Relaxed structures from a DFT study of an N vacancy near the interface of Si3N4 on the polar faces of GaN

They can include metastable forms and reference structures, such as a clean host or a free molecule. Learned potentials proposed many of the starting structures, and made any amorphous part.

A periodic cell (Ga75H21N145Si50, charge -1), relaxed in r2SCAN:
291
Lattice="11.4786 0 0 -0.4415 11.4701 0 -0.2932 -0.2245 23.9293" pbc="T T T"
H 7.308 10.243 0.035
N 10.171 1.196 0.448
N 0.041 6.589 0.535
N 9.2 4.372 0.682
N 7.015 1.938 0.801
N 3.868 2.642 0.759
N 0.784 3.519 0.806
N 6.151 4.956 0.79
N 2.173 8.825 0.838
N 10.545 9.604 0.785
N 4.291 11.086 0.795
N 1.689 0.4 0.853
N 3.075 5.743 0.863
N 8.312 7.328 0.936
N 5.269 8.061 0.906
N 7.427 10.378 1.027
Ga 8.757 2.469 1.241
Ga 1.797 6.999 1.34
Ga 10.145 7.805 1.338
Ga 9.243 10.946 1.32
Ga 6.523 0.245 1.421
Ga 3.375 0.884 1.45
Ga 0.409 1.648 1.351
Ga 5.692 3.133 1.377
Ga 2.619 4.026 1.399
Ga 10.978 4.834 1.395
Ga 4.766 6.242 1.407
Ga 0.853 10.147 1.381
Ga 7.867 5.531 1.462
Ga 3.917 9.323 1.492
Ga 7.004 8.587 1.564
N 0.36 1.72 3.335
N 8.805 2.484 3.269
N 10.98 4.807 3.324
N 1.7 7.066 3.34
N 10.114 7.824 3.308
N 9.228 10.917 3.304
N 6.538 0.176 3.391
N 3.476 0.931 3.407
N 5.657 3.237 3.353
N 2.584 3.972 3.368
N 7.888 5.527 3.385
N 4.823 6.298 3.383
N 3.915 9.346 3.417
N 0.819 10.1 3.364
N 7.009 8.592 3.471
Ga 7.017 1.976 3.941
Ga 1.685 0.429 3.979
Ga 10.098 1.218 3.988
Ga 3.907 2.716 4.017
Ga 0.819 3.489 3.977
Ga 9.225 4.245 3.974
Ga 6.108 5.006 4.005
Ga 3.029 5.778 3.954
Ga -0.043 6.578 4.001
Ga 8.36 7.315 4.013
Ga 2.127 8.838 4.011
Ga 10.536 9.624 3.972
Ga 7.459 10.411 3.999
Ga 4.349 11.142 4.047
Ga 5.232 8.065 4.054
N 7.009 1.976 5.923
N 0.814 3.499 5.942
N 9.22 4.262 5.93
N 3.022 5.79 5.933
N 10.529 9.634 5.936
N 1.688 0.444 5.958
N 10.095 1.211 5.956
N 3.904 2.732 5.973
N 6.117 5.019 5.954
N -0.064 6.569 5.955
N 8.346 7.333 5.957
N 5.227 8.084 5.992
N 2.131 8.862 5.966
N 7.455 10.404 5.957
N 4.345 11.149 5.996
Ga 6.561 0.2 6.593
Ga 3.447 0.955 6.614
Ga 0.382 1.722 6.616
Ga 8.763 2.482 6.58
Ga 5.675 3.232 6.584
Ga 2.579 4.013 6.591
Ga 10.984 4.776 6.583
Ga 7.886 5.541 6.555
Ga 4.784 6.286 6.588
Ga 1.715 7.072 6.583
Ga 10.106 7.865 6.597
Ga 7.005 8.615 6.571
Ga 3.894 9.361 6.606
Ga 0.81 10.138 6.614
Ga 9.217 10.9 6.607
N 8.756 2.494 8.537
N 5.664 3.234 8.539
N 10.991 4.788 8.538
N 7.877 5.563 8.495
N 4.785 6.286 8.54
N 1.714 7.086 8.529
N 10.107 7.901 8.549
N 6.994 8.626 8.517
N 3.887 9.356 8.548
N 6.545 0.193 8.558
N 3.442 0.964 8.573
N 0.386 1.725 8.592
N 2.574 4.016 8.553
N 0.813 10.144 8.588
N 9.212 10.906 8.571
Ga 9.203 4.3 9.124
Ga -0.056 6.599 9.137
Ga 8.331 7.352 9.117
Ga 5.23 8.083 9.133
Ga 10.084 1.225 9.194
Ga 6.989 1.978 9.187
Ga 3.894 2.748 9.213
Ga 0.829 3.512 9.238
Ga 6.125 5.015 9.152
Ga 3.009 5.799 9.193
Ga 2.129 8.857 9.222
Ga 7.439 10.397 9.188
Ga 4.316 11.14 9.176
Ga 1.703 0.439 9.279
Ga 10.543 9.677 9.284
N 9.191 4.35 11.049
N 8.336 7.384 11.033
N 10.057 1.247 11.136
N 6.134 4.992 11.104
N 2.997 5.81 11.137
N -0.065 6.641 11.058
N 5.238 8.059 11.069
N 4.272 11.101 11.113
N 6.987 1.969 11.157
N 3.888 2.763 11.168
N 0.818 3.531 11.236
N 2.136 8.84 11.183
N 7.421 10.403 11.159
N 1.707 0.429 11.257
N 10.548 9.747 11.319
Ga 6.468 0.165 11.724
Ga 8.769 2.573 11.696
Ga 10.954 4.875 11.656
Ga 7.862 5.633 11.718
Ga 4.79 6.266 11.693
Ga 10.082 7.903 11.735
Ga 6.99 8.595 11.703
Ga 5.658 3.225 11.777
Ga 1.669 7.058 11.824
Ga 3.923 9.291 11.753
Ga 3.476 0.969 11.866
Ga 0.346 1.713 11.852
Ga 2.593 4.06 11.917
Ga 9.12 11.004 11.874
Ga 0.921 10.111 12.024
H 3.7 1.114 13.438
H 0.217 1.518 13.391
N 8.951 2.963 13.544
N 6.098 0.023 13.558
N 10.783 5.219 13.586
N 8.07 5.793 13.635
N 5.003 6.133 13.583
N 9.98 7.837 13.632
N 6.97 8.303 13.594
N 1.387 7.146 13.744
N 4.043 8.703 13.745
N 2.924 4.309 13.786
N 9.024 -0.005 13.938
N 5.564 3.159 13.87
H -0.028 4.553 14.01
N 1.553 9.83 13.982
H 6.534 3.423 14.087
Si 9.14 4.588 14.08
H 4.244 9.64 14.128
Si 8.384 7.442 14.163
Si 5.48 7.636 14.199
Si 4.526 4.69 14.339
Si -0.234 6.857 14.273
H 0.438 2.669 14.455
Si 2.369 8.35 14.499
H 9.324 10.972 14.491
Si 5.617 1.356 14.599
Si 6.954 11.185 14.633
Si 8.847 1.723 14.705
N 0.538 3.415 15.148
N 7.271 1.393 15.277
Si 2.158 3.931 15.265
Si 0.898 10.608 15.292
N 1.533 0.817 15.541
N 9.186 4.335 15.743
N 10.673 10.663 15.703
N 3.361 2.771 15.829
N 4.665 0.497 15.915
N 10.102 1.844 15.899
N 5.671 7.683 15.908
N 8.448 7.892 15.867
N -0.41 6.812 16.018
N 6.572 10.206 15.953
N 4.661 4.903 16.053
Si 10.597 3.47 16.174
N 2.789 8.049 16.182
Si -0.097 0.823 16.302
Si 3.039 1.211 16.289
H 9.022 5.12 16.362
N 1.919 5.267 16.405
Si 7.013 8.615 16.469
Si 4.548 3.407 16.932
Si 9.79 7.619 16.911
Si 4.357 7.949 16.918
N 1.277 10.027 16.937
H 6.54 2.227 16.953
Si 5.245 10.888 16.956
Si 3.417 5.425 17.202
Si 0.467 5.765 17.162
Si -0.372 10.225 17.335
N 5.812 2.538 17.602
N 11.046 4.221 17.61
N 4.211 9.602 17.552
Si 2.488 9.161 17.662
H 6.806 6.057 17.815
N -0.131 0.357 18.018
N 2.695 1.369 17.952
N 10.282 8.943 17.961
N 9.385 6.462 18.09
N 4.045 6.714 18.112
N 6.755 0.133 18.238
N 3.514 4.016 18.178
N 7.021 8.79 18.174
H 2.215 0.602 18.404
N 0.581 6.764 18.588
Si 7.91 6.023 18.788
Si 7.328 10.385 18.932
Si 5.865 1.454 19.037
Si 2.691 2.761 18.965
H 8.619 2.172 19.126
N 9.631 2.221 19.147
Si 10.039 3.895 19.052
N 8.344 4.463 19.345
Si 10.375 0.703 19.433
Si 10.547 6.531 19.388
N 2.119 8.808 19.401
N 8.971 10.706 19.503
Si 10.095 9.318 19.678
Si 4.246 6.242 19.837
Si 6.44 8.154 19.765
N 1.228 2.984 19.9
Si 1.586 7.23 19.961
N 10.913 4.986 20.068
N 5.404 4.925 20.186
N 7.463 6.871 20.241
N 3.665 2.394 20.292
N 6.386 2.553 20.311
N 2.534 5.807 20.254
N 9.864 7.784 20.336
N 6.644 9.753 20.343
N 2.314 0.244 20.422
Si 7.084 4.12 20.439
N 4.849 7.833 20.354
Si 4.104 0.627 20.495
Si 1.094 4.599 20.59
N -0.026 9.874 20.631
Si 1.738 10.021 20.683
Si 4.87 3.389 20.772
Si 4.464 9.542 20.924
Si 1.253 1.517 21.001
N 11.055 0.895 21.132
H -0.379 10.705 21.13
Si 8.657 7.359 21.482
H 0.164 8.196 21.539
N 0.674 7.311 21.552
Si 7.161 10.034 21.942
N 2.907 9.63 21.999
N 8.348 0.233 22.173
N 7.37 4.305 22.181
N 4.221 0.846 22.312
N 0.764 4.77 22.305
N 4.578 3.602 22.449
N 9.54 5.997 22.361
N 8.135 8.695 22.37
N 5.429 9.986 22.445
Si 9.819 1.203 22.487
N 1.718 2.232 22.503
N 10.12 2.981 22.51
H 7.578 0.801 22.551
H 5.5 6.098 22.601
Si -0.171 6.185 22.634
Si 8.979 4.361 22.829
Si 3.5 2.293 22.927
Si 0.407 3.273 23.006
Si 5.807 4.701 22.971
Si 3.974 10.755 22.966
H 1.985 8.658 23.742
H 10.185 9.372 23.692
H 5.016 7.923 23.816
H 7.955 7.276 23.855

A periodic cell (Ga75H21N145Si50, net moment 1 μB), relaxed in r2SCAN:
291
Lattice="11.4786 0 0 -0.4415 11.4701 0 -0.2932 -0.2245 23.9293" pbc="T T T"
H 7.296 10.253 0.037
N 10.17 1.197 0.446
N 0.046 6.594 0.54
N 9.202 4.374 0.684
N 1.691 0.403 0.838
N 7.013 1.94 0.791
N 3.866 2.653 0.778
N 0.785 3.522 0.814
N 6.154 4.958 0.791
N 2.176 8.83 0.836
N 10.547 9.607 0.786
N 4.293 11.094 0.78
N 3.076 5.748 0.858
N 8.315 7.33 0.936
N 5.272 8.061 0.909
N 7.428 10.379 1.027
Ga 8.753 2.472 1.252
Ga 10.148 7.81 1.348
Ga 9.244 10.946 1.329
Ga 6.531 0.251 1.438
Ga 0.412 1.648 1.358
Ga 5.7 3.137 1.394
Ga 2.615 4.04 1.421
Ga 10.977 4.837 1.407
Ga 4.765 6.242 1.419
Ga 1.8 7.001 1.356
Ga 0.852 10.154 1.388
Ga 3.371 0.886 1.459
Ga 7.87 5.534 1.47
Ga 3.922 9.328 1.49
Ga 7.008 8.588 1.571
N 0.362 1.721 3.335
N 8.805 2.486 3.27
N 10.981 4.809 3.33
N 1.702 7.069 3.345
N 10.115 7.827 3.312
N 9.229 10.92 3.306
N 6.538 0.179 3.396
N 3.476 0.933 3.407
N 5.66 3.239 3.36
N 2.584 3.977 3.379
N 7.889 5.53 3.389
N 4.823 6.3 3.388
N 3.917 9.351 3.412
N 0.821 10.105 3.363
N 7.011 8.594 3.474
Ga 1.686 0.432 3.99
Ga 10.099 1.22 3.994
Ga 7.019 1.979 3.955
Ga 3.909 2.718 4.025
Ga 0.819 3.49 3.987
Ga 9.225 4.248 3.982
Ga 6.11 5.01 4.016
Ga 3.031 5.782 3.97
Ga -0.042 6.581 4.01
Ga 8.361 7.318 4.021
Ga 2.129 8.843 4.017
Ga 10.538 9.627 3.979
Ga 7.461 10.413 4.008
Ga 5.233 8.068 4.059
Ga 4.349 11.144 4.054
N 7.011 1.978 5.929
N 0.815 3.5 5.947
N 9.221 4.264 5.935
N 3.024 5.793 5.941
N 10.531 9.637 5.939
N 1.69 0.447 5.963
N 10.096 1.214 5.959
N 3.905 2.734 5.977
N 6.119 5.022 5.96
N -0.063 6.572 5.959
N 8.347 7.335 5.962
N 5.228 8.087 5.994
N 2.132 8.865 5.968
N 7.456 10.406 5.961
N 4.346 11.152 6
Ga 6.562 0.201 6.6
Ga 3.448 0.957 6.621
Ga 0.383 1.724 6.623
Ga 8.765 2.484 6.587
Ga 5.676 3.235 6.591
Ga 2.579 4.014 6.598
Ga 10.985 4.779 6.589
Ga 7.888 5.543 6.562
Ga 4.785 6.289 6.595
Ga 1.715 7.075 6.589
Ga 10.107 7.867 6.602
Ga 7.006 8.617 6.576
Ga 3.895 9.364 6.612
Ga 0.811 10.141 6.621
Ga 9.218 10.902 6.612
N 8.757 2.496 8.542
N 5.666 3.236 8.544
N 10.991 4.789 8.543
N 7.878 5.565 8.501
N 4.786 6.288 8.544
N 1.714 7.089 8.533
N 6.995 8.628 8.521
N 6.546 0.194 8.563
N 3.444 0.966 8.578
N 0.387 1.726 8.599
N 2.574 4.018 8.558
N 10.107 7.903 8.553
N 3.888 9.358 8.553
N 0.815 10.148 8.594
N 9.213 10.908 8.575
Ga 9.203 4.301 9.13
Ga -0.056 6.601 9.141
Ga 8.332 7.354 9.122
Ga 5.232 8.084 9.137
Ga 10.085 1.227 9.199
Ga 6.991 1.978 9.192
Ga 3.895 2.751 9.215
Ga 0.83 3.513 9.241
Ga 6.127 5.018 9.155
Ga 3.01 5.801 9.195
Ga 2.13 8.859 9.225
Ga 7.441 10.398 9.191
Ga 4.317 11.142 9.179
Ga 1.705 0.442 9.285
Ga 10.544 9.679 9.286
N 8.336 7.386 11.039
N 10.058 1.248 11.142
N 9.19 4.349 11.055
N 6.135 4.994 11.107
N 2.997 5.812 11.14
N -0.066 6.643 11.062
N 5.239 8.06 11.074
N 4.274 11.102 11.118
N 6.987 1.967 11.163
N 3.89 2.765 11.171
N 0.817 3.533 11.24
N 2.137 8.841 11.186
N 7.424 10.402 11.162
N 1.714 0.434 11.27
N 10.549 9.749 11.323
Ga 6.471 0.162 11.726
Ga 8.769 2.573 11.701
Ga 10.953 4.876 11.657
Ga 7.862 5.633 11.719
Ga 4.79 6.266 11.693
Ga 10.082 7.905 11.737
Ga 6.991 8.596 11.706
Ga 5.661 3.228 11.774
Ga 1.668 7.058 11.822
Ga 3.923 9.291 11.75
Ga 3.486 0.973 11.865
Ga 0.346 1.716 11.857
Ga 2.593 4.061 11.913
Ga 9.121 11.005 11.872
Ga 0.921 10.113 12.02
H 3.765 1.135 13.448
H 0.212 1.518 13.396
N 6.094 0.005 13.561
N 8.942 2.963 13.553
N 10.779 5.219 13.589
N 8.066 5.794 13.639
N 5 6.132 13.587
N 9.978 7.838 13.637
N 6.968 8.308 13.602
N 1.386 7.145 13.746
N 4.042 8.701 13.748
N 2.925 4.301 13.785
N 9.012 0.001 13.949
N 5.562 3.157 13.868
H -0.031 4.553 14.008
N 1.554 9.832 13.982
H 6.531 3.414 14.092
Si 9.136 4.589 14.083
H 4.244 9.641 14.124
Si 8.382 7.44 14.161
Si 5.478 7.635 14.198
Si 4.528 4.684 14.333
Si -0.235 6.856 14.27
H 0.428 2.663 14.45
Si 2.369 8.35 14.492
H 9.313 10.976 14.496
Si 5.587 1.345 14.575
Si 6.946 11.187 14.641
Si 8.828 1.725 14.713
N 0.532 3.406 15.146
N 7.245 1.393 15.285
Si 2.152 3.925 15.255
Si 0.887 10.606 15.285
N 1.516 0.814 15.549
N 9.185 4.337 15.748
N 10.661 10.656 15.7
N 3.352 2.764 15.834
N 4.647 0.486 15.917
N 10.084 1.842 15.917
N 5.671 7.683 15.911
N 8.445 7.887 15.871
N -0.411 6.808 16.019
N 6.573 10.211 15.975
N 4.664 4.894 16.054
Si 10.595 3.466 16.172
N 2.792 8.046 16.183
Si -0.116 0.814 16.305
Si 3.024 1.204 16.287
H 9.029 5.125 16.363
N 1.916 5.267 16.391
Si 7.014 8.613 16.466
Si 4.531 3.404 16.934
Si 9.787 7.607 16.906
Si 4.36 7.947 16.919
N 1.269 10.021 16.93
Si 5.225 10.881 16.947
H 6.478 2.172 16.954
Si 3.412 5.431 17.184
Si 0.467 5.76 17.155
Si -0.381 10.21 17.325
N 5.776 2.509 17.624
N 11.051 4.214 17.611
Si 2.483 9.153 17.639
N 4.208 9.597 17.567
H 6.803 6.052 17.822
N -0.149 0.331 18.025
N 2.676 1.365 17.955
N 10.274 8.931 17.959
N 9.387 6.448 18.09
N 4.047 6.708 18.112
N 3.496 4.028 18.174
N 7.017 8.781 18.181
N 6.716 0.125 18.268
H 2.148 0.614 18.378
N 0.587 6.753 18.588
H 8.674 2.145 18.814
Si 7.918 5.994 18.782
Si 2.66 2.774 18.939
Si 7.296 10.371 18.946
Si 5.873 1.457 19.055
Si 10.049 3.88 19.054
N 9.628 2.205 19.154
N 8.342 4.431 19.329
Si 10.357 0.684 19.439
Si 10.552 6.518 19.381
N 2.126 8.805 19.379
N 8.938 10.683 19.519
Si 6.468 8.111 19.748
Si 10.089 9.304 19.667
Si 4.244 6.201 19.82
N 1.221 2.983 19.908
Si 1.591 7.226 19.955
N 10.909 4.977 20.072
N 3.673 2.427 20.249
N 5.419 4.91 20.171
N 7.489 6.848 20.242
N 6.372 2.525 20.338
N 2.537 5.8 20.258
N 9.884 7.772 20.335
N 2.3 0.257 20.44
Si 7.102 4.084 20.443
N 4.878 7.778 20.362
N 6.579 9.727 20.358
Si 4.027 0.736 20.545
Si 1.089 4.602 20.6
N -0.022 9.879 20.604
Si 1.734 10.022 20.626
Si 4.873 3.404 20.78
Si 1.222 1.528 21.01
Si 4.59 9.406 21.009
N 11.041 0.892 21.132
H -0.375 10.698 21.12
Si 8.681 7.345 21.48
H 0.167 8.193 21.533
N 0.693 7.319 21.559
N 3.004 9.681 21.877
Si 7.204 10.04 21.94
N 8.347 0.232 22.172
N 7.375 4.291 22.179
N 4.209 0.879 22.322
N 0.768 4.775 22.311
N 8.165 8.7 22.341
N 4.565 3.617 22.448
N 9.549 5.995 22.364
Si 9.817 1.208 22.502
N 1.718 2.242 22.502
N 10.127 2.983 22.512
N 5.464 9.992 22.471
H 7.576 0.789 22.566
H 5.518 6.096 22.591
Si -0.161 6.192 22.648
Si 8.984 4.359 22.836
Si 3.487 2.323 22.964
Si 0.406 3.283 23.019
Si 5.814 4.702 22.977
Si 4.01 10.79 22.96
H 1.958 8.631 23.742
H 10.186 9.374 23.695
H 5.026 7.903 23.821
H 7.96 7.263 23.855

A periodic cell (Ga75H21N145Si50, net moment 1 μB), relaxed in r2SCAN:
291
Lattice="11.4786 0 0 -0.4415 11.4701 0 -0.2932 -0.2245 23.9293" pbc="T T T"
H 7.298 10.236 0.049
N 10.175 1.195 0.451
N 0.051 6.595 0.533
N 9.207 4.372 0.681
N 4.304 11.105 0.737
N 1.696 0.403 0.832
N 7.018 1.936 0.786
N 3.873 2.653 0.775
N 0.79 3.521 0.811
N 6.161 4.954 0.795
N 2.182 8.832 0.838
N 10.552 9.607 0.788
N 3.083 5.743 0.861
N 8.323 7.328 0.94
N 5.28 8.041 0.971
N 7.434 10.375 1.038
Ga 8.759 2.471 1.252
Ga 10.152 7.809 1.348
Ga 9.248 10.943 1.331
Ga 6.537 0.247 1.436
Ga 3.379 0.88 1.447
Ga 0.415 1.646 1.358
Ga 5.709 3.134 1.397
Ga 2.616 4.038 1.423
Ga 10.982 4.838 1.402
Ga 4.767 6.227 1.449
Ga 1.807 6.999 1.354
Ga 0.854 10.156 1.388
Ga 7.878 5.535 1.47
Ga 3.934 9.338 1.48
Ga 7.019 8.584 1.584
N 0.366 1.72 3.334
N 8.809 2.485 3.269
N 10.986 4.809 3.326
N 1.708 7.068 3.344
N 10.121 7.827 3.313
N 9.234 10.919 3.308
N 6.541 0.178 3.394
N 3.482 0.931 3.397
N 5.665 3.237 3.36
N 2.587 3.974 3.379
N 7.893 5.529 3.39
N 4.824 6.29 3.409
N 3.92 9.357 3.406
N 0.824 10.105 3.362
N 7.018 8.593 3.486
Ga 1.692 0.432 3.986
Ga 10.103 1.219 3.994
Ga 7.023 1.976 3.955
Ga 3.912 2.715 4.023
Ga 0.821 3.489 3.986
Ga 9.23 4.247 3.981
Ga 6.117 5.004 4.022
Ga 3.03 5.778 3.978
Ga -0.037 6.581 4.009
Ga 8.368 7.316 4.024
Ga 2.135 8.844 4.013
Ga 10.543 9.627 3.979
Ga 7.465 10.412 4.009
Ga 5.235 8.069 4.056
Ga 4.353 11.144 4.054
N 7.014 1.977 5.929
N 0.817 3.499 5.946
N 9.225 4.263 5.933
N 3.024 5.791 5.944
N 10.534 9.637 5.939
N 1.693 0.447 5.96
N 10.099 1.214 5.958
N 3.908 2.733 5.974
N 6.123 5.019 5.964
N -0.06 6.571 5.958
N 8.351 7.333 5.964
N 5.229 8.087 5.992
N 2.136 8.865 5.965
N 7.459 10.408 5.962
N 4.348 11.152 5.998
Ga 6.564 0.201 6.6
Ga 3.451 0.957 6.62
Ga 0.386 1.723 6.621
Ga 8.769 2.483 6.586
Ga 5.679 3.233 6.591
Ga 2.582 4.013 6.598
Ga 10.988 4.779 6.588
Ga 7.892 5.542 6.563
Ga 4.788 6.289 6.592
Ga 1.717 7.076 6.588
Ga 10.111 7.867 6.602
Ga 7.008 8.617 6.574
Ga 3.898 9.364 6.61
Ga 0.815 10.141 6.618
Ga 9.221 10.902 6.611
N 8.759 2.497 8.54
N 5.667 3.235 8.543
N 10.993 4.79 8.542
N 7.881 5.565 8.501
N 4.788 6.289 8.542
N 1.716 7.09 8.532
N 6.997 8.629 8.519
N 6.547 0.195 8.562
N 3.445 0.966 8.576
N 0.389 1.727 8.596
N 2.576 4.017 8.557
N 10.11 7.904 8.552
N 3.889 9.359 8.551
N 0.817 10.149 8.591
N 9.215 10.909 8.573
Ga 9.205 4.302 9.129
Ga -0.054 6.601 9.139
Ga 8.333 7.355 9.119
Ga 5.233 8.085 9.133
Ga 10.086 1.228 9.197
Ga 6.993 1.979 9.19
Ga 3.897 2.75 9.213
Ga 0.831 3.514 9.24
Ga 6.128 5.018 9.152
Ga 3.011 5.802 9.191
Ga 2.132 8.86 9.222
Ga 7.443 10.399 9.188
Ga 4.318 11.143 9.177
Ga 1.707 0.443 9.283
Ga 10.546 9.68 9.284
N 8.336 7.388 11.035
N 10.059 1.251 11.14
N 9.191 4.352 11.053
N 6.135 4.995 11.104
N 2.997 5.813 11.136
N -0.066 6.645 11.06
N 5.239 8.061 11.07
N 4.274 11.103 11.115
N 6.988 1.969 11.16
N 3.891 2.765 11.169
N 0.818 3.534 11.238
N 2.137 8.842 11.182
N 7.424 10.405 11.159
N 1.714 0.435 11.267
N 10.55 9.751 11.319
Ga 6.472 0.165 11.722
Ga 8.769 2.575 11.699
Ga 10.953 4.878 11.654
Ga 7.862 5.636 11.716
Ga 4.791 6.268 11.689
Ga 10.082 7.907 11.733
Ga 6.991 8.599 11.702
Ga 3.923 9.292 11.746
Ga 5.662 3.229 11.77
Ga 1.668 7.06 11.819
Ga 3.486 0.974 11.864
Ga 0.347 1.718 11.854
Ga 2.594 4.062 11.907
Ga 9.121 11.008 11.869
Ga 0.922 10.114 12.015
H 3.759 1.137 13.446
H 0.21 1.52 13.393
N 8.939 2.968 13.55
N 6.095 0.014 13.557
N 10.776 5.223 13.586
N 8.063 5.8 13.636
N 4.999 6.133 13.583
N 9.976 7.844 13.632
N 6.967 8.312 13.595
N 1.385 7.147 13.742
N 4.042 8.702 13.742
N 2.928 4.301 13.779
N 9.01 0.008 13.946
N 5.563 3.16 13.863
H -0.034 4.557 14.005
N 1.558 9.833 13.975
H 6.533 3.417 14.087
Si 9.133 4.594 14.08
H 4.243 9.642 14.12
Si 8.38 7.447 14.158
Si 5.478 7.638 14.191
Si 4.531 4.683 14.327
Si -0.238 6.861 14.265
H 0.425 2.668 14.441
Si 2.37 8.351 14.488
H 9.312 10.985 14.493
Si 5.59 1.352 14.574
Si 6.945 11.194 14.637
Si 8.826 1.731 14.711
N 0.531 3.408 15.14
Si 2.15 3.929 15.245
N 7.245 1.401 15.287
Si 0.892 10.611 15.275
N 1.525 0.82 15.536
N 9.181 4.34 15.745
N 10.666 10.667 15.689
N 3.351 2.772 15.832
N 4.649 0.491 15.915
N 10.085 1.847 15.911
N 5.669 7.689 15.902
N 8.441 7.897 15.867
N 4.67 4.894 16.049
N -0.418 6.813 16.012
N 6.573 10.218 15.967
Si 10.593 3.472 16.166
N 2.796 8.044 16.179
Si -0.106 0.826 16.289
Si 3.029 1.209 16.281
H 9.021 5.127 16.362
N 1.911 5.277 16.373
Si 7.008 8.62 16.466
Si 4.52 3.41 16.939
Si 9.781 7.613 16.902
Si 4.366 7.957 16.917
N 1.273 10.027 16.919
Si 5.231 10.883 16.945
H 6.439 2.151 16.985
Si 0.462 5.766 17.143
Si 3.409 5.449 17.158
Si -0.377 10.221 17.315
N 11.05 4.223 17.603
Si 2.484 9.156 17.626
N 4.205 9.606 17.561
N 5.734 2.486 17.652
H 6.796 6.053 17.811
N 10.281 8.938 17.948
N -0.123 0.352 18.009
N 2.67 1.381 17.952
N 9.375 6.46 18.09
N 4.054 6.71 18.102
N 3.48 4.054 18.165
N 6.988 8.795 18.172
N 6.717 0.127 18.269
H 2.1 0.647 18.35
N 0.58 6.755 18.577
H 8.686 2.144 18.784
Si 7.895 6.024 18.788
Si 2.635 2.801 18.92
Si 10.039 3.897 19.043
Si 7.323 10.377 18.951
Si 5.877 1.43 19.077
N 9.633 2.219 19.142
N 8.334 4.448 19.323
Si 10.375 0.703 19.419
Si 10.542 6.532 19.375
N 2.122 8.801 19.361
N 8.976 10.711 19.48
Si 10.093 9.316 19.654
Si 4.247 6.147 19.787
Si 6.421 8.183 19.769
N 1.201 2.983 19.9
Si 1.591 7.22 19.932
N 5.435 4.886 20.149
N 10.903 4.987 20.064
N 3.653 2.483 20.236
N 2.531 5.787 20.242
N 7.46 6.886 20.232
N 9.878 7.787 20.335
N 2.303 0.266 20.436
N 6.372 2.502 20.351
Si 7.108 4.07 20.435
N 4.85 7.71 20.38
N 6.688 9.747 20.359
Si 3.981 0.825 20.534
Si 1.075 4.604 20.592
N -0.009 9.886 20.583
Si 1.74 10.022 20.591
Si 4.885 3.406 20.785
Si 1.209 1.534 21.007
N 11.041 0.893 21.128
H -0.364 10.699 21.108
N 0.701 7.319 21.547
Si 8.664 7.344 21.472
H 0.172 8.191 21.517
Si 4.382 8.617 21.777
N 3.007 9.736 21.84
Si 7.199 9.992 21.94
N 8.343 0.201 22.2
N 7.381 4.277 22.174
N 4.241 0.904 22.286
N 0.765 4.772 22.304
N 4.572 3.624 22.449
N 9.55 5.988 22.352
N 8.154 8.659 22.39
Si 9.81 1.192 22.506
N 1.728 2.244 22.495
N 10.13 2.973 22.511
N 5.457 9.862 22.517
H 7.582 0.76 22.612
H 5.54 6.093 22.591
Si -0.164 6.192 22.64
Si 8.99 4.355 22.831
Si 4.054 10.819 22.903
Si 3.492 2.339 22.968
Si 0.406 3.281 23.017
Si 5.829 4.699 22.983
H 1.942 8.629 23.745
H 10.186 9.371 23.697
H 7.968 7.289 23.86
H 4.987 7.825 23.871
